Relaxed structures: P21/m Zn3Mo2O9(001) on I-42d CuInS2(101)

2 cells of Zn3Mo2O9(001) on 3 of CuInS2(101), with [010] along [11-1]; the film is strained by −2.4% and −4.5% in the plane and +3.9% along its normal. The learned potential PET-MAD placed the film on the substrate, for up to three pairs of terminations. DFT then relaxed up to 6 Å on each side of the interface, with the rest of the substrate held and the rest of the film rigid, and the same atoms of each slab alone.

The interface (Cu30In30Mo24O108S60Zn36), relaxed in r2SCAN+rVV10:
288
Lattice="-2.7485 6.1944 0 -13.7427 -6.1944 0 0 0 60.48" pbc="T T F"
S -12.39 -0.529 6.727
S -6.893 -0.529 6.727
S -1.396 -0.528 6.727
S -14.881 -2.906 7.928
S -9.383 -2.906 7.928
S -6.635 3.288 7.928
In -13.353 1.217 8.012
In -7.856 1.217 8.012
In -2.358 1.217 8.012
In -10.977 -1.175 8.592
In -5.48 -1.175 8.592
In -2.731 5.019 8.592
S -12.477 -5.368 9.509
S -9.729 0.827 9.509
S -4.232 0.827 9.509
Cu -13.845 -3.522 9.867
Cu -8.348 -3.522 9.867
Cu -5.6 2.672 9.867
S -12.506 -1.733 10.511
S -7.009 -1.733 10.511
S -4.26 4.461 10.511
Cu -13.725 0.115 11.114
Cu -8.227 0.115 11.114
Cu -2.73 0.115 11.114
S -9.634 -4.272 11.623
S -6.885 1.922 11.623
S -1.388 1.922 11.623
In -10.994 -2.343 12.371
In -5.497 -2.343 12.371
In -2.749 3.852 12.371
S -14.957 -0.489 12.987
S -9.46 -0.489 12.987
S -3.963 -0.489 12.987
In -13.743 -4.83 13.603
In -10.994 1.364 13.603
In -5.497 1.364 13.603
S -12.368 -2.906 14.362
S -6.871 -2.906 14.362
S -4.123 3.289 14.362
Cu -13.743 -1.123 14.834
Cu -8.246 -1.123 14.834
Cu -2.748 -1.123 14.834
S -12.528 0.73 15.45
S -7.031 0.73 15.45
S -1.534 0.73 15.45
Cu -10.994 -3.611 16.066
Cu -8.246 2.584 16.066
Cu -2.749 2.584 16.066
S -15.117 -1.828 16.539
S -9.62 -1.828 16.539
S -4.123 -1.828 16.539
In -13.743 -6.098 17.298
In -10.994 0.097 17.298
In -5.497 0.096 17.298
S -12.209 -4.244 17.913
S -9.46 1.95 17.913
S -3.963 1.95 17.913
In -13.743 -2.391 18.529
In -8.246 -2.391 18.529
In -5.497 3.803 18.529
S -12.368 -0.467 19.288
S -6.871 -0.467 19.288
S -1.374 -0.467 19.288
Cu -10.994 -4.878 19.761
Cu -8.246 1.316 19.761
Cu -2.749 1.316 19.761
S -9.78 -3.025 20.376
S -7.031 3.17 20.376
S -1.534 3.17 20.376
Cu -10.994 -1.171 20.992
Cu -5.497 -1.171 20.992
Cu -2.749 5.023 20.992
S -15.117 0.611 21.465
S -9.62 0.611 21.465
S -4.123 0.611 21.465
In -13.743 -3.659 22.224
In -8.246 -3.659 22.224
In -5.497 2.536 22.224
S -12.209 -1.805 22.84
S -6.712 -1.805 22.84
S -3.963 4.389 22.84
In -13.743 0.048 23.455
In -8.246 0.048 23.455
In -2.749 0.048 23.455
S -9.62 -4.222 24.214
S -6.871 1.973 24.214
S -1.374 1.973 24.214
Cu -10.994 -2.439 24.687
Cu -5.497 -2.439 24.687
Cu -2.749 3.755 24.687
S -15.277 -0.586 25.303
S -9.78 -0.586 25.303
S -4.282 -0.586 25.303
Cu -13.705 -4.886 25.912
Cu -5.483 1.266 25.877
Cu -11.057 1.213 25.95
S -9.669 3.025 26.311
S -4.08 2.996 26.368
S -12.38 -3.09 26.455
In -5.395 4.964 27.057
In -8.331 -1.33 27.161
In -13.776 -1.182 27.238
S -6.825 0.588 27.606
S -1.164 0.627 27.781
S -12.296 0.758 27.831
In -8.251 2.488 28.259
In -2.805 2.415 28.43
In -11.191 -3.68 28.59
S -4.104 -1.779 28.983
Cu -5.293 0.06 29.038
S -9.908 -1.527 29.089
S -15.178 -1.854 29.27
Cu -13.403 -5.932 29.401
Cu -10.8 0.619 29.523
Cu -8.158 -2.468 29.996
S -4.313 1.651 30.198
Cu -5.379 3.64 30.294
S -9.406 2.177 30.35
Cu -14.122 -3.387 30.456
S -12.238 -4.495 30.627
O -11.447 0.713 31.893
O -4.358 4.234 31.901
O -8.649 -1.728 32.016
Zn -9.941 -0.378 32.001
Zn -1.551 -0.111 31.989
O -1.523 1.753 31.958
Zn -3.177 2.695 32.033
Zn -8.715 -3.622 32.188
O -14.029 -0.713 33.139
O -7.253 3.039 33.198
O -10.324 -3.991 33.486
O -3.094 -0.461 33.537
Zn -12.403 0.259 33.518
O -8.652 0.53 33.495
O -4.53 1.928 33.491
Zn -5.454 3.743 33.516
O -0.223 0.083 33.65
O -11.048 -1.272 33.666
Zn -7.775 -1.276 33.739
O -7.355 -3.281 33.801
Zn -0.924 1.973 33.83
O -5.957 -0.564 33.933
O -2.268 3.543 33.875
Mo -8.502 2.194 34.097
O -13.056 -3.252 34.245
Mo -15.413 -1.006 34.17
Mo -4.495 0.335 34.284
Mo -11.353 -2.854 34.38
O -12.249 0.454 35.498
O -5.392 3.652 35.497
O -8.296 -1.393 35.677
O -1.473 1.598 35.7
O -8.133 2.234 35.809
O -15.006 -0.731 35.853
O -4.3 0.435 36.02
O -10.93 -2.82 36.071
Mo -11.996 0.584 37.228
Mo -5.124 3.681 37.228
Mo -7.947 -1.291 37.394
Mo -1.075 1.806 37.394
O -10.437 1.313 37.557
O -3.566 4.41 37.557
Zn -15.548 -1.002 37.742
Zn -8.676 2.096 37.742
O -13.34 -5.237 37.847
O -6.469 -2.14 37.847
O -14.475 -2.714 37.863
O -7.604 0.383 37.863
O -10.49 -4.659 38.043
Zn -11.01 -2.69 38
O -3.618 -1.562 38.043
O -12.132 -1 38.014
Zn -4.139 0.407 38
O -5.261 2.097 38.014
O -9.257 -1.93 38.376
O -2.386 1.167 38.376
Zn -12.02 -4.997 39.612
Zn -13.396 -1.904 39.609
Zn -5.148 -1.9 39.612
O -14.815 -0.676 39.55
Zn -6.525 1.194 39.609
O -7.944 2.421 39.55
O -11.973 -3.124 39.672
O -5.102 -0.027 39.672
O -10.659 1.219 40.848
O -3.787 4.316 40.848
O -13.554 -5.337 41.18
O -14.655 -2.797 41.208
O -6.683 -2.24 41.18
Zn -15.781 -1.108 41.224
O -7.783 0.3 41.208
Zn -8.91 1.99 41.224
O -10.701 -4.752 41.376
O -3.83 -1.655 41.376
O -12.317 -1.085 41.361
O -5.445 2.012 41.361
Zn -11.242 -2.794 41.482
Zn -4.371 0.303 41.482
O -9.484 -2.007 41.667
O -2.613 1.09 41.667
Mo -11.974 0.588 41.829
Mo -5.103 3.686 41.829
Mo -7.923 -1.283 41.995
Mo -1.052 1.814 41.995
O -15.689 -1.069 43.199
O -8.818 2.028 43.199
O -11.764 -3.009 43.389
O -4.892 0.088 43.389
O -11.623 0.743 43.544
O -4.752 3.841 43.544
O -14.565 -4.291 43.734
O -7.694 -1.194 43.734
Mo -15.461 -0.978 44.938
Mo -8.59 2.119 44.938
Mo -11.412 -2.853 45.103
Mo -4.54 0.244 45.103
O -13.902 -0.249 45.267
O -7.031 2.848 45.267
Zn -12.142 0.534 45.451
Zn -5.27 3.631 45.451
O -9.934 -3.702 45.557
O -11.069 -1.179 45.572
O -3.063 -0.605 45.557
O -4.198 1.919 45.572
Zn -14.476 -4.252 45.709
Zn -7.604 -1.155 45.709
O -8.726 0.535 45.724
O -1.855 3.632 45.724
O -7.084 -3.124 45.753
O -0.212 -0.026 45.753
O -12.722 -3.492 46.086
O -5.851 -0.395 46.086
Zn -8.614 -3.462 47.322
Zn -9.99 -0.368 47.318
Zn -1.742 -0.365 47.322
O -11.409 0.86 47.26
Zn -3.119 2.729 47.318
O -4.538 3.957 47.26
O -8.567 -1.589 47.382
O -1.696 1.508 47.382
O -14.124 -0.343 48.557
O -7.253 2.754 48.557
O -10.16 -3.822 48.829
O -11.29 -1.256 48.835
O -3.288 -0.725 48.829
O -4.419 1.841 48.835
Zn -12.371 0.437 48.959
Zn -5.499 3.534 48.959
O -7.325 -3.207 49.147
O -0.454 -0.11 49.147
O -8.933 0.447 49.093
O -2.062 3.544 49.093
O -13.009 -3.555 49.265
Zn -7.897 -1.277 49.256
O -6.138 -0.457 49.265
Zn -1.026 1.82 49.256
Mo -15.448 -0.972 49.525
Mo -8.576 2.125 49.525
Mo -11.439 -2.855 49.573
Mo -4.567 0.242 49.573
O -12.299 0.474 50.952
O -5.428 3.571 50.952
O -8.222 -1.409 51.226
O -15.036 -0.833 51.226
O -1.351 1.688 51.226
O -8.165 2.265 51.226
O -11.187 -2.746 51.292
O -4.316 0.351 51.292
Mo -12.164 0.529 52.706
Mo -5.293 3.626 52.706
Mo -7.981 -1.326 52.965
Zn -15.681 -1.096 53.044
Mo -1.11 1.771 52.965
Zn -8.81 2.001 53.044
O -10.589 1.212 53.077
O -3.718 4.309 53.077
Zn -11.12 -2.711 53.221
Zn -4.249 0.386 53.221
O -13.465 -5.442 53.43
O -10.665 -4.61 53.408
O -6.594 -2.345 53.43
O -3.794 -1.513 53.408
O -12.236 -1.108 53.403
O -5.365 1.989 53.403
O -14.658 -2.721 53.457
O -7.787 0.376 53.457
O -9.415 -1.962 53.759
O -2.544 1.135 53.759
